Relaxed point defects in Ag2CdSnTe4 (I-42m)

Each is one defect in a periodic cell, named by the atoms that it adds and removes. Nearby atoms may have rearranged, and its site needn't be the most stable one. Unless it was free, the lattice is the bulk crystal's, which may come from another functional.

One interstitial Fe atom (Ag12Cd6FeSn6Te24, charge +2, atomic moments summing to 3.7 μB), loosely relaxed in r2SCAN:
49
Lattice="3.2289 -9.6866 -6.5151 3.2289 9.6866 -6.5151 9.6866 -3.2289 6.5151" pbc="T T T"
Ag 9.569 -0.005 -9.843
Ag 6.463 -3.206 -9.664
Te 8.089 -4.887 -8.2
Te 4.79 -1.559 -8.195
Te 11.258 -1.511 -8.228
Te 7.997 1.576 -8.204
Te 4.877 4.89 -8.232
Sn 6.465 -6.455 -6.56
Cd 3.258 -9.595 -6.519
Cd 3.242 -3.312 -6.539
Cd 9.629 -3.125 -6.538
Sn 6.436 -0.008 -6.534
Sn 12.891 -0.01 -6.535
Cd 9.643 3.148 -6.501
Cd 3.428 3.242 -6.495
Sn 6.435 6.445 -6.504
Te 4.9 -4.901 -4.868
Te 14.509 -1.531 -4.851
Te 8.131 4.944 -4.857
Te 4.79 8 -4.871
Te 7.986 -8.048 -4.838
Te 11.217 -4.76 -4.796
Te 8.01 -1.541 -4.81
Te 4.901 1.561 -4.794
Te 11.331 1.562 -4.826
Ag 6.478 3.315 -3.369
Ag 9.677 -6.499 -3.291
Ag 3.246 -6.434 -3.266
Ag 6.467 -3.261 -3.297
Ag 12.939 -3.188 -3.334
Ag 12.894 3.219 -3.276
Ag 3.224 -0.003 -3.24
Ag 9.676 0.018 -3.22
Te 11.347 4.945 -1.762
Te 11.246 -8.12 -1.705
Te 8.027 -4.921 -1.738
Te 4.781 -1.709 -1.727
Te 1.647 1.679 -1.739
Te 11.214 -1.634 -1.537
Te 8.161 1.69 -1.531
Sn 9.679 -3.507 -0.021
Cd 6.239 -0.008 -0.035
Fe 9.687 0.02 -0.024
Sn 9.672 3.573 -0.023
Te 8.175 -1.633 1.508
Te 11.176 1.709 1.504
Te 11.338 -4.889 1.71
Ag 9.681 0.03 3.22
Ag 6.424 -3.125 3.314

One interstitial Fe atom (Ag12Cd6FeSn6Te24, charge +4, atomic moments summing to 3.7 μB), relaxed in r2SCAN:
49
Lattice="3.2289 -9.6866 -6.5151 3.2289 9.6866 -6.5151 9.6866 -3.2289 6.5151" pbc="T T T"
Ag 6.47 -3.224 -9.852
Ag 6.462 3.225 -9.716
Te 8.038 -4.912 -8.297
Te 4.917 -1.589 -8.253
Te 11.387 -1.519 -8.207
Te 8.093 1.597 -8.205
Te 4.876 4.859 -8.184
Sn 6.374 -6.452 -6.658
Sn 6.498 0.002 -6.552
Cd 3.265 3.214 -6.486
Cd 9.683 3.244 -6.499
Cd 3.233 9.646 -6.5
Cd 3.455 -3.035 -6.355
Cd 9.46 -3.483 -6.344
Sn 12.915 -0.014 -6.334
Te 8.105 -8.122 -4.887
Te 8.086 -1.552 -4.852
Te 4.915 1.549 -4.866
Te 4.929 8.037 -4.853
Te 4.894 -4.946 -4.834
Te 11.353 -4.912 -4.828
Te 14.547 -1.615 -4.784
Te 11.329 1.634 -4.794
Te 8.091 4.917 -4.836
Ag 6.492 3.226 -3.353
Ag 6.475 -9.676 -3.274
Fe 9.699 -9.72 -3.302
Ag 9.68 -6.525 -3.279
Ag 6.481 -3.235 -3.344
Ag 12.91 -3.242 -3.256
Ag 3.244 -0.005 -3.309
Ag 9.737 -0.002 -3.245
Ag 12.917 3.22 -3.184
Te 4.804 -1.685 -1.77
Te 1.6 1.582 -1.751
Te 8.107 1.656 -1.752
Te 11.219 -8.187 -1.678
Te 8.077 -4.846 -1.734
Te 11.302 -1.632 -1.683
Te 11.262 4.827 -1.678
Cd 6.46 -0.031 -0.199
Sn 9.765 -3.341 -0.122
Sn 3.258 -3.245 -0.021
Sn 9.687 3.197 -0.028
Te 8.071 -1.599 1.62
Te 11.244 -4.84 1.703
Te 11.269 1.63 1.66
Ag 9.659 -0.003 3.206
Ag 6.493 -3.178 3.258

One interstitial Fe atom (Ag12Cd6FeSn6Te24, atomic moments summing to 3.6 μB), loosely relaxed in r2SCAN:
49
Lattice="3.2289 -9.6866 -6.5151 3.2289 9.6866 -6.5151 9.6866 -3.2289 6.5151" pbc="T T T"
Ag 9.587 -0.004 -9.839
Ag 6.474 -3.213 -9.672
Te 8.103 -4.887 -8.205
Te 4.793 -1.539 -8.235
Te 11.291 -1.519 -8.245
Te 7.993 1.538 -8.167
Te 4.901 4.806 -8.183
Sn 6.517 -6.491 -6.563
Cd 3.292 -3.342 -6.596
Cd 9.639 -3.117 -6.56
Sn 6.424 -0.05 -6.494
Sn 12.909 -0.015 -6.533
Sn 6.445 6.413 -6.491
Cd 9.602 3.107 -6.412
Cd 3.388 3.199 -6.409
Te 8.036 -8.104 -4.87
Te 4.915 -4.949 -4.891
Te 14.509 -1.585 -4.867
Te 4.805 8.001 -4.879
Te 8.017 -1.588 -4.81
Te 4.918 1.533 -4.761
Te 11.34 1.519 -4.79
Te 8.116 4.945 -4.785
Te 10.974 -4.559 -4.603
Ag 3.253 -6.488 -3.283
Ag 6.458 -3.29 -3.294
Ag 12.865 -3.12 -3.267
Ag 3.208 -0.05 -3.261
Ag 6.533 3.232 -3.285
Ag 9.631 -6.524 -3.231
Ag 9.618 0.016 -3.199
Ag 12.943 3.149 -3.233
Te 11.442 5.028 -1.924
Te 11.269 -8.158 -1.739
Te 7.917 -5.012 -1.683
Te 4.784 -1.731 -1.714
Te 1.683 1.653 -1.717
Te 11.152 -1.602 -1.455
Te 8.233 1.751 -1.468
Cd 6.359 0.001 -0.117
Sn 9.695 -3.614 -0.034
Fe 9.75 0.111 0.03
Sn 9.726 3.793 0.157
Te 8.257 -1.633 1.428
Te 11.28 1.66 1.556
Te 11.401 -5.01 1.691
Ag 6.504 -3.036 3.224
Ag 9.742 0.002 3.187
Cd 9.709 -3.188 6.443

One interstitial Fe atom (Ag12Cd6FeSn6Te24, charge -2, atomic moments summing to 3.7 μB), loosely relaxed in r2SCAN:
49
Lattice="3.2289 -9.6866 -6.5151 3.2289 9.6866 -6.5151 9.6866 -3.2289 6.5151" pbc="T T T"
Ag 9.488 -0.068 -9.857
Ag 6.497 -3.382 -9.67
Te 4.853 -1.623 -8.266
Te 11.27 -1.51 -8.253
Te 8.175 -5.014 -8.222
Te 8.011 1.608 -8.199
Te 4.965 4.981 -8.239
Cd 9.68 -3.162 -6.581
Sn 6.47 -0.045 -6.551
Cd 3.528 3.235 -6.623
Sn 6.436 -6.388 -6.512
Sn 12.872 0.038 -6.508
Te 4.86 -4.796 -4.876
Te 8.061 -1.593 -4.858
Te 14.557 -1.543 -4.905
Te 11.243 1.605 -4.853
Te 4.66 7.994 -4.873
Te 7.896 -7.998 -4.792
Te 11.12 -4.8 -4.831
Te 4.911 1.514 -4.848
Te 8.061 4.717 -4.756
Ag 13.008 -3.347 -3.527
Ag 3.247 -6.409 -3.276
Ag 3.15 0.041 -3.278
Ag 12.871 3.183 -3.305
Ag 9.56 6.44 -3.253
Ag 9.564 -6.41 -3.219
Ag 6.444 -3.173 -3.244
Ag 9.759 -0.098 -3.191
Ag 6.624 2.941 -3.196
Te 11.378 4.977 -1.848
Te 11.197 -7.994 -1.666
Te 11.537 -1.619 -1.738
Te 4.821 -1.534 -1.738
Te 1.649 1.698 -1.683
Te 8.022 -4.768 -1.647
Te 8.333 1.565 -1.435
Cd 6.446 -6.43 -0.024
Cd 12.894 -6.423 -0.028
Cd 6.243 0.169 -0.027
Sn 3.319 -3.172 0.078
Sn 9.686 -3.207 0.139
Fe 9.813 -0.423 0.057
Sn 9.908 3.445 0.148
Te 11.374 1.34 1.631
Te 11.353 -4.921 1.726
Te 7.789 -1.343 1.755
Ag 9.572 0.01 3.401
Cd 9.686 -3.183 6.441

One interstitial Fe atom (Ag12Cd6FeSn6Te24, charge -4, atomic moments summing to 2.3 μB), relaxed in r2SCAN:
49
Lattice="3.2289 -9.6866 -6.5151 3.2289 9.6866 -6.5151 9.6866 -3.2289 6.5151" pbc="T T T"
Ag 9.483 -0.018 -9.871
Ag 6.393 -3.474 -9.735
Te 4.852 -1.643 -8.271
Te 11.353 -1.424 -8.309
Te 8.002 1.657 -8.224
Te 5.085 5.179 -8.202
Cd 9.704 -3.183 -6.836
Cd 3.703 3.284 -6.754
Sn 6.498 -0.057 -6.551
Sn 6.436 -6.311 -6.527
Te 8.143 -1.684 -4.985
Te 14.536 -1.601 -4.857
Te 4.88 1.508 -4.909
Te 11.275 1.739 -4.913
Te 7.958 -8.022 -4.765
Te 4.741 -4.681 -4.783
Te 10.987 -4.585 -4.814
Te 4.572 8.057 -4.773
Te 8.23 4.487 -4.666
Ag 9.728 -0.024 -3.456
Ag 12.911 -3.305 -3.375
Ag 3.159 -6.387 -3.277
Ag 9.646 -6.432 -3.255
Ag 6.419 -3.073 -3.284
Ag 3.092 0.068 -3.322
Ag 12.883 3.256 -3.253
Ag 6.648 2.778 -3.18
Ag 9.511 6.243 -3.015
Te 5.046 4.685 -1.885
Te 4.788 -1.463 -1.764
Te 11.481 -1.43 -1.758
Te 11.291 -8.03 -1.708
Te 8.082 -4.672 -1.741
Te 1.568 1.625 -1.647
Te 11.282 4.765 -1.581
Te 8.38 1.445 -1.371
Cd 6.489 -6.367 -0.149
Sn 9.679 -3.049 -0.06
Sn 9.705 -9.619 0.046
Cd 12.858 -6.366 -0.006
Cd 6.26 0.123 -0.015
Sn 3.451 -3.091 0.314
Fe 9.679 -0.435 0.26
Sn 9.807 3.311 0.489
Te 11.171 -4.741 1.601
Te 11.556 1.053 1.673
Te 7.779 -1.628 1.752
Ag 9.557 -0.111 3.253
Cd 9.662 -3.233 6.469

One interstitial Fe atom (Ag12Cd6FeSn6Te24, charge -3, atomic moments summing to 2.9 μB), loosely relaxed in r2SCAN:
49
Lattice="3.2289 -9.6866 -6.5151 3.2289 9.6866 -6.5151 9.6866 -3.2289 6.5151" pbc="T T T"
Ag 6.58 -3.122 -9.868
Ag 9.616 -0.087 -9.692
Te 8.072 -4.801 -8.275
Te 4.971 -1.486 -8.322
Te 4.933 4.943 -8.303
Te 8.086 1.672 -8.212
Te 11.287 -1.611 -8.125
Cd 3.41 -3.069 -6.576
Sn 6.503 0.057 -6.559
Sn 6.585 -6.49 -6.491
Cd 9.635 -3.236 -6.518
Te 4.864 -4.802 -4.967
Te 14.635 -1.562 -4.969
Te 4.906 8.145 -4.995
Te 8.034 -1.538 -4.868
Te 4.862 1.615 -4.944
Te 11.309 -4.685 -4.82
Te 11.4 1.663 -4.836
Te 8.109 4.947 -4.845
Te 8.198 -8.259 -4.667
Fe 10.597 -8.787 -4.041
Ag 13.019 -3.103 -3.355
Ag 3.217 -0.014 -3.388
Ag 6.429 3.287 -3.388
Ag 3.286 -6.397 -3.349
Ag 6.452 -3.245 -3.324
Ag 9.73 0.043 -3.324
Ag 9.69 -6.285 -3.168
Ag 9.705 6.302 -2.97
Te 11.34 -1.591 -1.788
Te 8.098 1.704 -1.83
Te 11.408 -8.05 -1.689
Te 4.806 -1.635 -1.746
Te 1.706 1.61 -1.734
Te 8.093 -4.708 -1.638
Te 11.131 4.565 -1.493
Cd 6.502 0.011 -0.24
Cd 12.977 0.042 -0.186
Sn 9.705 -9.663 -0.014
Cd 6.535 -6.388 0.001
Sn 3.266 -3.219 -0.038
Sn 9.734 -3.059 0.131
Sn 8.819 2.341 0.895
Te 11.363 -4.922 1.577
Te 11.515 1.648 1.596
Te 7.78 -1.522 1.885
Ag 9.905 -0.048 3.142
Ag 9.657 -6.272 3.297
Cd 9.595 -3.305 6.177

One interstitial Fe atom (Ag12Cd6FeSn6Te24, charge -1, atomic moments summing to 3 μB), loosely relaxed in r2SCAN:
49
Lattice="3.2289 -9.6866 -6.5151 3.2289 9.6866 -6.5151 9.6866 -3.2289 6.5151" pbc="T T T"
Ag 6.602 -3.114 -9.787
Te 8.031 -4.905 -8.253
Te 4.939 -1.533 -8.254
Te 8.062 1.637 -8.254
Te 4.894 4.898 -8.217
Te 11.258 -1.621 -8.124
Sn 6.515 0.029 -6.557
Cd 3.282 3.195 -6.609
Sn 6.498 -6.554 -6.474
Cd 9.598 -3.314 -6.528
Cd 3.336 -3.065 -6.48
Sn 12.89 -0.022 -6.53
Te 4.832 -4.837 -4.944
Te 8.041 -1.588 -4.876
Te 14.566 -1.559 -4.928
Te 4.895 1.571 -4.895
Te 11.39 1.653 -4.885
Te 8.145 4.95 -4.868
Te 4.932 8.138 -4.929
Te 11.362 -4.735 -4.792
Te 8.316 -8.167 -4.735
Fe 10.859 -8.488 -4.286
Ag 6.434 -3.266 -3.351
Ag 3.182 -0.018 -3.382
Ag 9.771 -0.013 -3.394
Ag 6.463 3.311 -3.405
Ag 3.245 -6.397 -3.32
Ag 13.013 -3.114 -3.25
Ag 6.497 -9.689 -3.233
Ag 9.76 -6.272 -3.158
Ag 12.853 3.307 -3.148
Ag 9.699 6.388 -3.028
Te 8.038 1.57 -1.924
Te 4.765 -1.678 -1.775
Te 8.088 -4.726 -1.685
Te 11.3 -1.604 -1.732
Te 1.619 1.541 -1.712
Te 11.347 -8.046 -1.639
Te 11.039 4.551 -1.484
Cd 6.434 -0.048 -0.257
Cd 12.794 6.338 -0.172
Cd 6.506 -6.415 -0.073
Sn 3.253 -3.227 -0.018
Sn 9.656 -3.078 0.124
Sn 9.329 2.81 0.289
Te 11.252 -4.904 1.645
Te 11.499 1.639 1.7
Te 7.854 -1.358 1.903
Ag 9.893 0.064 3.286

One interstitial Fe atom (Ag12Cd6FeSn6Te24, charge +1, atomic moments summing to 3 μB), relaxed in r2SCAN:
49
Lattice="3.2289 -9.6866 -6.5151 3.2289 9.6866 -6.5151 9.6866 -3.2289 6.5151" pbc="T T T"
Ag 9.586 -0.005 -9.837
Ag 6.452 -3.226 -9.701
Te 8.092 -4.876 -8.207
Te 4.784 -1.565 -8.218
Te 11.273 -1.524 -8.234
Te 7.98 1.549 -8.191
Te 4.867 4.843 -8.19
Sn 6.496 -6.476 -6.57
Cd 3.26 -3.346 -6.565
Cd 3.264 -9.588 -6.547
Cd 9.594 -3.091 -6.533
Sn 6.39 -0.01 -6.525
Sn 12.891 -0.004 -6.54
Cd 9.605 3.127 -6.467
Cd 3.316 3.239 -6.463
Sn 6.43 6.432 -6.499
Te 8.015 -8.087 -4.87
Te 4.91 -4.937 -4.884
Te 14.501 -1.543 -4.856
Te 4.794 8.011 -4.877
Te 7.982 -1.514 -4.801
Te 4.893 1.592 -4.792
Te 11.331 1.553 -4.814
Te 8.121 4.953 -4.822
Te 11.123 -4.645 -4.722
Ag 9.659 -6.507 -3.293
Ag 3.24 -6.447 -3.262
Ag 6.453 -3.269 -3.311
Ag 12.894 -3.126 -3.27
Ag 3.241 -0.011 -3.255
Ag 6.524 3.27 -3.307
Ag 9.669 0.02 -3.2
Ag 12.916 3.193 -3.248
Te 7.944 -4.999 -1.751
Te 1.666 1.683 -1.75
Te 11.395 5.023 -1.846
Te 11.247 -8.138 -1.735
Te 4.781 -1.72 -1.717
Te 11.143 -1.66 -1.479
Te 8.219 1.732 -1.487
Cd 6.323 -0.028 -0.063
Sn 9.681 -3.639 -0.033
Fe 9.742 0.072 -0.011
Sn 9.664 3.731 0.003
Te 8.259 -1.65 1.433
Te 11.145 1.776 1.497
Te 11.397 -4.972 1.725
Ag 6.485 -3.042 3.224
Ag 9.704 0.025 3.186

One interstitial Fe atom (Ag12Cd6FeSn6Te24, charge +3, atomic moments summing to 4.4 μB), loosely relaxed in r2SCAN:
49
Lattice="3.2289 -9.6866 -6.5151 3.2289 9.6866 -6.5151 9.6866 -3.2289 6.5151" pbc="T T T"
Ag 9.56 -0.033 -9.826
Ag 6.481 -3.182 -9.626
Te 4.901 4.896 -8.252
Te 8.092 -4.898 -8.188
Te 4.776 -1.549 -8.183
Te 11.274 -1.517 -8.232
Te 8.009 1.577 -8.212
Cd 3.245 -9.598 -6.511
Sn 6.434 -6.45 -6.55
Cd 9.654 -3.133 -6.543
Sn 6.469 -0.007 -6.544
Sn 12.889 -0.015 -6.537
Cd 9.648 3.148 -6.511
Cd 3.497 3.235 -6.51
Sn 6.435 6.449 -6.508
Te 4.879 -4.889 -4.862
Te 8.151 4.952 -4.868
Te 4.779 7.995 -4.873
Te 7.946 -8.042 -4.82
Te 11.213 -4.809 -4.788
Te 8.012 -1.57 -4.818
Te 14.5 -1.529 -4.845
Te 4.923 1.542 -4.789
Te 11.341 1.576 -4.835
Ag 12.935 -3.202 -3.352
Ag 6.47 3.338 -3.392
Ag 9.646 -6.516 -3.285
Ag 3.254 -6.449 -3.271
Ag 6.456 -3.269 -3.299
Ag 9.674 0.019 -3.266
Ag 3.23 -0.002 -3.242
Te 11.35 4.909 -1.763
Te 11.233 -8.104 -1.694
Te 8.031 -4.898 -1.743
Te 4.78 -1.711 -1.735
Te 1.641 1.663 -1.735
Te 11.211 -1.582 -1.534
Te 8.146 1.652 -1.547
Cd 12.915 -6.529 -0.013
Sn 9.672 -3.499 -0.023
Cd 6.172 0.01 -0.028
Fe 9.691 0.052 -0.015
Sn 9.677 3.556 -0.024
Te 8.174 -1.569 1.5
Te 11.206 1.669 1.518
Te 11.327 -4.858 1.714
Ag 9.685 -6.468 3.234
Ag 6.436 -3.135 3.315
Ag 9.679 0.041 3.26
